Relaxed point defects in Bi2Se2S (Pnma)

Each is one defect in a periodic cell, named by the atoms that it adds and removes. Nearby atoms may have rearranged, and its site needn't be the most stable one. Unless it was free, the lattice is the bulk crystal's, which may come from another functional.

Br in place of one S atom (Bi24BrS11Se24, charge -1), relaxed in r2SCAN+rVV10:
60
Lattice="0 0 11.3778 11.6411 0 0 0 12.2486 0" pbc="T T T"
Bi 7.649 3.072 0.283
Bi 7.677 11.22 0.326
Bi 7.702 7.123 0.487
S 1.373 3.042 0.67
S 1.324 7.079 0.714
S 1.352 11.191 0.737
Se 5.198 3.051 1.516
Se 5.209 11.291 1.549
Se 5.176 7.087 1.557
Bi 0.139 1.03 1.982
Bi 0.023 5.038 1.952
Bi 11.627 9.147 1.956
Se 8.417 1.034 2.221
Se 8.374 5.043 2.282
Se 8.375 9.181 2.259
Se 2.559 1.026 3.442
Se 2.511 5.122 3.419
Se 2.451 9.17 3.38
Bi 6.061 1.067 3.626
Bi 5.833 9.197 3.7
Bi 5.886 5.04 3.842
Se 11.049 3.041 4.221
Se 11.01 7.129 4.216
Se 10.984 11.223 4.195
S 7.237 7.186 4.913
S 7.233 11.193 4.932
S 7.22 3.084 5.113
Bi 1.961 3.131 5.329
Bi 1.912 7.169 5.323
Bi 1.852 11.191 5.281
Bi 9.76 5.079 6.128
S 4.303 9.108 6.131
Bi 9.748 1.033 6.163
S 4.395 4.995 6.236
Bi 9.731 9.155 6.171
Br 4.369 0.961 6.383
Se 0.608 1.002 7.24
Se 0.623 5.095 7.218
Se 0.606 9.179 7.236
Bi 6.172 7.565 7.315
Bi 6.286 10.638 7.402
Bi 5.712 3.235 7.589
Se 9.079 3.061 8.02
Se 9.109 7.09 8.004
Se 9.117 11.233 8.012
Se 3.204 3.075 9.072
Se 3.185 7.193 9.099
Se 3.155 11.165 9.106
Bi 11.526 3.07 9.579
Bi 0.061 7.149 9.618
Bi 0.119 11.247 9.639
Se 6.392 5.086 9.836
Se 6.424 0.994 9.851
Se 6.317 9.157 10.071
S 10.335 9.197 10.739
S 10.297 1.032 10.783
S 10.27 5.126 10.777
Bi 3.918 0.991 10.889
Bi 3.873 5.14 10.903
Bi 3.752 9.171 10.991

Br in place of one S atom (Bi24BrS11Se24, charge +1), relaxed in HSE06:
60
Lattice="0 0 11.3778 11.6411 0 0 0 12.2486 0" pbc="T T T"
Bi 7.693 3.081 0.371
Bi 7.691 11.205 0.375
Bi 7.741 7.141 0.522
S 1.388 3.05 0.598
S 1.38 7.117 0.613
S 1.389 11.183 0.601
Se 5.238 3.071 1.497
Se 5.233 7.144 1.505
Se 5.24 11.229 1.504
Bi 0.229 1.003 1.872
Bi 0.176 5.087 1.863
Bi 0.174 9.169 1.86
Se 8.434 1.019 2.204
Se 8.404 5.085 2.273
Se 8.4 9.193 2.277
Se 2.549 1.016 3.413
Se 2.544 5.1 3.426
Se 2.543 9.179 3.425
Bi 6.12 1.045 3.65
Bi 6.008 5.101 3.834
Bi 6.005 9.23 3.835
Se 10.974 3.05 4.133
Se 10.971 11.231 4.129
Se 11.011 7.14 4.159
S 7.169 3.074 5.078
S 7.191 7.169 5.062
S 7.146 11.269 5.082
Bi 1.778 3.069 5.228
Bi 1.775 11.204 5.225
Bi 1.826 7.136 5.254
Bi 9.747 1.03 6.117
Bi 9.782 5.124 6.106
Bi 9.778 9.177 6.103
S 4.466 5.094 6.327
S 4.469 9.139 6.333
Br 4.324 0.993 6.378
Se 0.568 1.023 7.201
Se 0.604 5.103 7.196
Se 0.6 9.193 7.193
Bi 5.634 7.12 7.54
Bi 5.713 3.223 7.748
Bi 5.709 11.022 7.76
Se 9.069 3.08 7.947
Se 9.091 7.148 7.945
Se 9.068 11.216 7.944
Se 3.279 3.08 9.134
Se 3.253 7.145 9.123
Se 3.28 11.205 9.142
Bi 11.449 3.074 9.487
Bi 11.464 7.16 9.48
Bi 11.446 11.245 9.486
Se 6.421 5.088 9.844
Se 6.444 1.011 9.851
Se 6.419 9.179 9.856
S 10.259 1.047 10.739
S 10.264 5.135 10.748
S 10.261 9.207 10.746
Bi 3.984 1.019 10.976
Bi 3.939 5.124 10.98
Bi 3.94 9.152 10.99

Br in place of one S atom (Bi24BrS11Se24, charge -1), relaxed in HSE06:
60
Lattice="0 0 11.3778 11.6411 0 0 0 12.2486 0" pbc="T T T"
Bi 7.607 3.07 0.299
Bi 7.618 11.221 0.338
Bi 7.654 7.113 0.492
S 1.364 3.046 0.668
S 1.3 7.09 0.716
S 1.318 11.189 0.736
Se 5.203 3.049 1.533
Se 5.176 7.086 1.56
Se 5.205 11.289 1.562
Bi 0.169 1.04 1.982
Bi 0.073 5.037 1.952
Bi 0.021 9.151 1.966
Se 8.414 1.028 2.204
Se 8.357 9.171 2.234
Se 8.369 5.056 2.265
Se 2.535 1.012 3.447
Se 2.501 5.121 3.43
Se 2.447 9.175 3.398
Bi 6.103 1.075 3.635
Bi 5.899 9.196 3.694
Bi 5.945 5.032 3.838
Se 11.05 3.043 4.222
Se 11.011 7.133 4.218
Se 10.978 11.221 4.195
S 7.244 7.195 4.929
S 7.242 11.176 4.933
S 7.226 3.08 5.107
Bi 1.912 3.124 5.306
Bi 1.866 7.17 5.305
Bi 1.807 11.202 5.272
Bi 9.808 5.084 6.143
S 4.319 9.104 6.132
Bi 9.789 1.035 6.174
S 4.417 5 6.215
Bi 9.75 9.158 6.192
Br 4.357 0.991 6.367
Se 0.621 0.999 7.231
Se 0.646 5.097 7.202
Se 0.608 9.18 7.227
Bi 6.124 7.562 7.288
Bi 6.28 10.605 7.378
Bi 5.649 3.251 7.586
Se 9.106 3.066 7.998
Se 9.138 7.095 7.984
Se 9.134 11.232 7.994
Se 3.232 3.076 9.108
Se 3.202 7.189 9.138
Se 3.155 11.168 9.145
Bi 11.493 3.066 9.565
Bi 0.009 7.149 9.622
Bi 0.069 11.245 9.643
Se 6.393 5.08 9.847
Se 6.425 0.989 9.867
Se 6.301 9.165 10.073
S 10.337 9.193 10.74
S 10.309 1.036 10.771
S 10.287 5.116 10.774
Bi 3.945 0.972 10.889
Bi 3.905 5.154 10.911
Bi 3.756 9.173 10.984
